Relaxed surfaces of Al2Pd7PtIn2 (Pm)

Miller indices refer to the conventional cell with roughly a = 5.5 Å, b = 4.2 Å, c = 8.0 Å, beta = 90.1°. A slab's termination, or an adsorbate's site, needn't be the most stable one. Unless it was free, the lattice is the bulk crystal's, which may come from another functional.

A (001) slab (4 Al, 4 In, 14 Pd and 2 Pt atoms), relaxed in r2SCAN+rVV10 with the first 10 atoms held:
24
Lattice="4.1368 0 0 0 5.5179 0 0 0 29.9882" pbc="T T F"
Al 0 3.161 12.142
Pt 0 0.604 12.285
Pd 2.068 2.343 13.38
In 2.068 5.177 13.817
Pd 0 3.721 14.765
Pd 0 0.959 15.223
In 2.068 2.399 16.142
Pd 2.068 5.066 16.572
Pd 0 3.275 17.669
Al 0 0.314 17.832
Pd 0 0.944 7.503
In 2.068 2.494 7.93
Pd 2.068 5.07 8.577
Pd 0 3.272 9.551
Al 0 0.274 9.856
Pd 2.068 1.651 10.653
Pd 2.068 4.387 11.233
Pd 2.068 1.562 18.707
Pd 2.068 4.33 19.285
Al 0 2.972 20.114
Pt 0 0.453 20.377
Pd 2.068 2.219 21.375
In 2.068 5.151 22.018
Pd 0 3.605 22.472

A (001) slab (8 Al, 8 In, 28 Pd and 4 Pt atoms), relaxed in r2SCAN+rVV10 with the first 22 atoms held:
48
Lattice="5.5179 0 0 0 8.2736 0 0 0 30.4463" pbc="T T F"
Pd 4.422 2.068 11.681
Pd 4.422 6.205 11.681
Al 3.161 0 12.6
Al 3.161 4.137 12.6
Pt 0.604 0 12.743
Pt 0.604 4.137 12.743
Pd 2.343 2.068 13.838
Pd 2.343 6.205 13.838
In 5.177 2.068 14.275
In 5.177 6.205 14.275
Pd 3.721 0 15.223
Pd 3.721 4.137 15.223
Pd 0.959 0 15.681
Pd 0.959 4.137 15.681
In 2.399 2.068 16.6
In 2.399 6.205 16.6
Pd 5.066 2.068 17.031
Pd 5.066 6.205 17.031
Pd 3.275 0 18.127
Pd 3.275 4.137 18.127
Al 0.314 0 18.291
Al 0.314 4.137 18.291
Pd 3.941 0 7.46
Pd 1.099 0 7.859
Pd 0.911 4.137 7.939
In 2.539 2.134 8.363
In 2.539 6.14 8.363
Pd 5.135 2.018 9.016
Pd 5.135 6.256 9.016
Pd 3.336 4.137 10.007
Pd 3.307 0 10.09
Al 0.387 0 10.275
Al 0.317 4.137 10.299
Pd 1.681 2.082 11.105
Pd 1.681 6.192 11.105
Pd 1.574 2.085 19.172
Pd 1.574 6.189 19.172
Pd 4.335 2.07 19.731
Pd 4.335 6.203 19.731
Al 3.097 0 20.618
Al 2.9 4.137 20.557
Pt 0.533 0 20.804
Pt 0.433 4.137 20.872
Pd 2.298 2.007 21.847
Pd 2.298 6.267 21.847
In 5.113 1.917 22.411
In 5.113 6.356 22.411
Pd 3.786 4.137 22.808

A (210) slab (10 Al, 10 In, 35 Pd and 5 Pt atoms), relaxed in r2SCAN+rVV10 with the first 12 atoms held:
60
Lattice="8.0535 0 0 0.0554 9.9447 0 0 0 24.1742" pbc="T T F"
Pd 5.735 0.807 11.762
Al 4.861 3.24 11.841
Pd 6.32 5.78 11.76
Al 7.251 8.196 11.866
Pt 7.365 3.11 12.036
Pd 4.724 8.102 12.007
Pd 0.389 0.419 12.344
Pd 3.609 5.393 12.341
In 3.15 0.372 12.414
Pd 2.246 2.897 12.355
In 0.853 5.347 12.41
Pd 1.815 7.87 12.354
Pd 5.784 3.838 7.309
Pd 6.394 8.799 7.33
Al 4.9 6.212 7.447
Al 7.304 1.213 7.512
Pd 4.747 1.12 7.555
In 3.137 3.345 7.604
Pt 7.408 6.06 7.6
In 0.976 8.313 7.594
Pd 1.82 0.926 7.743
Pd 2.291 5.896 7.719
Pd 0.422 3.472 7.771
Pd 3.688 8.431 7.783
Pd 6.298 2.339 9.536
Pd 5.805 7.311 9.544
Al 4.894 9.707 9.628
Pd 4.689 4.643 9.708
Al 7.275 4.715 9.664
Pt 7.453 9.61 9.735
Pd 3.581 1.981 10.033
In 0.869 1.914 10.093
Pd 1.838 4.432 10.052
In 3.195 6.872 10.085
Pd 0.481 6.963 10.05
Pd 2.277 9.395 10.053
Pd 5.757 4.281 14.036
Pd 6.288 9.242 14.012
Pd 4.68 1.665 14.226
Al 7.227 1.69 14.228
Pt 7.356 6.627 14.237
Al 4.833 6.692 14.204
Pd 0.38 3.884 14.65
In 0.883 8.838 14.64
Pd 1.77 1.407 14.691
In 3.13 3.866 14.663
Pd 2.254 6.384 14.703
Pd 3.622 8.878 14.676
Pd 6.245 2.808 16.343
Pd 5.763 7.777 16.348
Pt 7.365 0.205 16.432
Al 4.879 0.323 16.384
Al 7.135 5.294 16.36
Pd 4.619 5.17 16.457
Pd 3.498 2.395 16.805
Pd 0.456 7.404 16.794
Pd 1.664 4.836 16.916
Pd 2.284 9.81 16.932
In 0.776 2.325 17.172
In 3.172 7.308 17.167

A (100) slab (4 Al, 4 In, 14 Pd and 2 Pt atoms), relaxed in r2SCAN+rVV10 with the first 9 atoms held:
24
Lattice="4.1368 0 0 0 8.0535 0 0 0 24.6778" pbc="T T F"
Al 0 0.858 10.738
Pd 0 3.385 10.908
Pd 0 6.294 11.325
Pd 2.068 1.789 11.99
Pd 2.068 4.5 12.688
In 2.068 7.256 12.771
Al 0 3.248 13.466
Pt 0 0.744 13.701
Pd 0 5.863 14.085
In 2.068 7.258 7.25
Pd 2.068 4.444 7.316
Al 0 3.234 8.082
Pt 0 0.712 8.236
Pd 0 5.91 8.485
Pd 2.068 2.307 9.222
In 2.068 4.932 10.01
Pd 2.068 7.676 9.968
Pd 2.068 2.41 14.68
Pd 2.068 7.775 15.418
In 2.068 5.093 15.831
Pd 0 3.5 16.124
Al 0 0.957 16.214
Pd 0 6.559 16.803
Pd 2.068 1.897 17.29

A (013) slab (10 Al, 10 In, 35 Pd and 5 Pt atoms), relaxed in r2SCAN+rVV10 with the first 12 atoms held:
60
Lattice="5.5179 0 0 -0.0809 14.7943 0 0 0 23.8145" pbc="T T F"
Pd 3.721 0.978 11.734
Pd 1.59 8.336 11.674
Pd 2.262 13.284 11.699
In 2.399 3.463 11.764
Al 3.08 10.874 11.785
Pd 3.275 6.03 11.919
Pt 0.524 10.953 11.906
Pd 0.959 1.228 12.119
Pd 5.066 3.697 12.125
Al 0.314 6.118 12.056
Pd 4.341 8.639 12.141
In 5.096 13.522 12.065
In 2.339 10.382 7.158
Pd 1.666 0.469 7.319
Pd 2.321 5.369 7.323
In 5.114 5.639 7.317
Al 3.216 2.986 7.396
Pd 3.739 7.978 7.393
Pd 3.181 12.967 7.43
Pt 0.549 3.095 7.476
Pd 4.417 0.743 7.635
Pd 0.935 8.145 7.628
Pd 5.081 10.632 7.627
Al 0.19 13.122 7.643
Pd 1.569 11.782 9.421
Pd 2.32 1.96 9.502
Pd 3.775 4.474 9.532
In 2.383 6.947 9.526
Al 3.085 14.346 9.523
Pd 3.276 9.517 9.673
Pt 0.532 14.426 9.717
In 5.147 2.185 9.823
Pd 0.982 4.69 9.838
Al 0.313 9.566 9.792
Pd 5.062 7.128 9.855
Pd 4.332 12.109 9.877
Pd 1.593 4.876 13.927
In 2.381 0.007 14.023
Pd 2.266 9.845 13.967
Pd 3.679 12.31 14.018
Pd 3.287 2.567 14.11
Al 3.088 7.423 14.055
Pt 0.527 7.465 14.148
Pd 5.046 0.234 14.323
Al 0.342 2.643 14.3
In 5.091 10.038 14.306
Pd 0.956 12.517 14.321
Pd 4.331 5.201 14.388
Pd 1.616 1.445 16.203
Al 2.989 3.879 16.218
Pd 2.296 6.339 16.198
Pd 3.662 8.821 16.214
Pt 0.473 4 16.369
Pd 0.939 8.974 16.436
Pd 3.2 13.892 16.372
Al 0.33 14 16.404
Pd 4.392 1.759 16.487
In 2.309 11.307 16.487
Pd 5.028 11.606 16.518
In 5.061 6.56 16.694

A (101) slab (6 Al, 6 In, 21 Pd and 3 Pt atoms), relaxed in r2SCAN+rVV10 with the first 12 atoms held:
36
Lattice="4.1368 0 0 0 9.8081 0 0 0 27.2943" pbc="T T F"
Pd 0 4.667 11.701
Pd 2.068 6.59 12.545
Pd 0 8.503 12.933
Pd 2.068 0.999 13.018
Al 0 2.482 12.982
Pd 2.068 3.957 13.494
Al 0 5.993 13.893
In 2.068 8.571 14.64
Pd 0 0.648 14.94
Pd 2.068 5.993 15.447
Pt 0 4.055 15.496
In 2.068 2.257 15.594
Pd 0 1.629 7.383
Pd 2.068 3.451 8.077
Pd 0 5.345 8.351
Pd 2.068 7.773 8.519
Al 0 9.235 8.63
Pd 2.068 0.843 8.97
Al 0 2.949 9.431
In 2.068 5.443 10.022
Pd 0 7.276 10.393
Pt 0 0.923 10.973
Pd 2.068 2.859 10.955
In 2.068 8.908 11.069
Pd 0 7.812 16.171
Pd 2.068 9.789 17.052
Pd 0 1.889 17.54
Al 0 5.629 17.498
Pd 2.068 4.112 17.569
Pd 2.068 7.115 17.908
Al 0 9.128 18.377
In 2.068 1.938 19.332
Pd 0 3.921 19.484
Pt 0 6.986 19.718
Pd 2.068 9.08 19.803
In 2.068 5.444 20.321

A (10-1) slab (12 Al, 12 In, 42 Pd and 6 Pt atoms), relaxed in r2SCAN+rVV10 with the first 26 atoms held:
72
Lattice="8.2736 0 0 0 9.7167 0 0 0 28.0595" pbc="T T F"
Pt 0 0.227 11.743
Pt 4.137 0.227 11.743
Pd 2.068 8.064 12.572
Pd 6.205 8.064 12.572
Pd 0 6.145 12.939
Pd 4.137 6.145 12.939
Al 0 2.422 12.972
Al 4.137 2.422 12.972
Pd 2.068 3.894 13.042
Pd 6.205 3.894 13.042
Pd 2.068 0.973 13.533
Pd 6.205 0.973 13.533
Al 0 8.633 13.942
Al 4.137 8.633 13.942
In 2.068 6.116 14.675
In 6.205 6.116 14.675
Pd 0 4.223 14.966
Pd 4.137 4.223 14.966
Pd 0 0.9 15.517
Pd 4.137 0.9 15.517
Pd 2.068 8.688 15.502
Pd 6.205 8.688 15.502
In 2.068 2.656 15.646
In 6.205 2.656 15.646
Pt 0 6.856 16.316
Pt 4.137 6.856 16.316
Pt 0 3.189 7.605
Pd 2.05 1.406 8.099
Pd 6.223 1.406 8.099
Pd 0 9.136 8.292
Pd 4.137 9.28 8.358
Al 0 5.446 8.548
Pd 2.058 6.898 8.504
Pd 6.216 6.898 8.504
Al 4.137 5.535 8.646
Pd 2.212 4.025 8.913
Pd 6.062 4.025 8.913
Al 4.137 1.99 9.352
Al 0 1.754 9.546
In 2.06 9.183 10.035
In 6.214 9.183 10.035
Pd 0 7.319 10.395
Pd 4.137 7.375 10.432
Pd 0 3.956 10.927
Pd 2.095 2.056 10.96
Pd 6.179 2.056 10.96
Pd 4.137 3.975 10.952
In 2.064 5.736 11.067
In 6.21 5.736 11.067
Pd 2.065 4.932 17.12
Pd 6.209 4.932 17.12
Al 0 9.048 17.517
Pd 2.08 0.829 17.637
Pd 6.194 0.829 17.637
Pd 0 3.011 17.587
Pd 4.137 2.965 17.559
Al 4.137 9.06 17.581
Pd 2.073 7.605 18.04
Pd 6.201 7.605 18.04
Al 0 5.562 18.461
Al 4.137 5.565 18.457
Pd 0 0.938 19.539
In 1.909 2.921 19.481
In 6.365 2.921 19.481
Pd 4.137 1.059 19.605
Pd 1.985 5.663 19.948
Pd 6.289 5.663 19.948
Pd 0 7.717 19.854
Pd 4.137 7.653 19.898
Pt 4.137 4.017 20.309
In 2.097 9.238 20.397
In 6.177 9.238 20.397

A (012) slab (8 Al, 8 In, 28 Pd and 4 Pt atoms), relaxed in r2SCAN+rVV10 with the first 19 atoms held:
48
Lattice="5.5179 0 0 -0.0809 11.5458 0 0 0 25.5905" pbc="T T F"
Pd 5.066 3.997 10.712
Pd 3.721 1.254 10.86
Pd 0.959 1.573 11.188
Pd 2.262 10.351 11.31
In 5.096 10.656 11.623
Al 3.08 8.005 11.865
Pt 0.524 8.105 11.968
Pd 1.59 5.494 12.251
Pd 4.341 5.882 12.65
Pd 3.275 3.279 12.941
Al 0.314 3.393 13.058
In 2.399 0.732 13.289
Pd 5.066 1.032 13.598
Pd 3.64 9.835 13.745
Pd 0.878 10.155 14.073
Pd 2.262 7.387 14.195
In 5.096 7.692 14.509
Al 3.08 5.041 14.751
Pt 0.524 5.141 14.853
Pd 3.151 9.202 7.326
In 2.301 6.604 7.407
Al 0.165 9.269 7.561
Pd 5.04 6.893 7.844
Pd 3.721 4.318 8.116
Pd 0.924 4.51 8.321
Pd 2.323 1.812 8.514
In 5.12 2.042 8.515
Al 3.151 11.043 9.027
Pt 0.562 11.129 9.047
Pd 1.589 8.42 9.431
Pd 4.349 8.853 9.782
Pd 3.268 6.257 10.064
Al 0.308 6.34 10.176
In 2.385 3.708 10.419
Pd 1.581 2.538 15.123
Pd 4.321 2.946 15.515
Pd 3.272 0.227 15.721
Al 0.287 0.411 15.92
In 2.351 9.239 16.405
Pd 5.058 9.554 16.502
Pd 3.671 6.821 16.589
Pd 0.94 6.999 16.832
Pd 2.283 4.432 17.07
Al 2.943 2.027 17.488
In 5.032 4.741 17.546
Pt 0.466 2.242 17.693
Pd 1.523 11.317 17.901
Pd 4.381 0.145 18.161
